Relaxed structures from a DFT study of gaseous SiOF2; name: difluorooxosilicon

They can include metastable forms and fragments. An ion may have rearranged or come apart. Learned potentials proposed many of the starting structures.

The neutral form of SiOF2 (2 F, 1 O and 1 Si atoms, singlet), relaxed in ωB97X-D3(BJ):
4
pbc="F F F"
Si 0.103 -0.013 0.009
O 1.587 -0.198 0.137
F -0.878 -0.769 -0.955
F -0.812 0.98 0.809

The cation of SiOF2 (2 F, 1 O and 1 Si atoms, charge +1, doublet), relaxed in ωB97X-D3(BJ):
4
pbc="F F F"
Si -0.031 0.004 -0.003
O 1.559 -0.22 0.16
F -0.798 -0.82 -1.032
F -0.731 1.036 0.875

The anion of SiOF2 (2 F, 1 O and 1 Si atoms, charge -1, doublet), relaxed in ωB97X-D3(BJ):
4
pbc="F F F"
Si -0.068 0.264 -0.28
O 1.468 0.388 -0.44
F -0.716 -1.239 -0.498
F -0.684 0.586 1.218
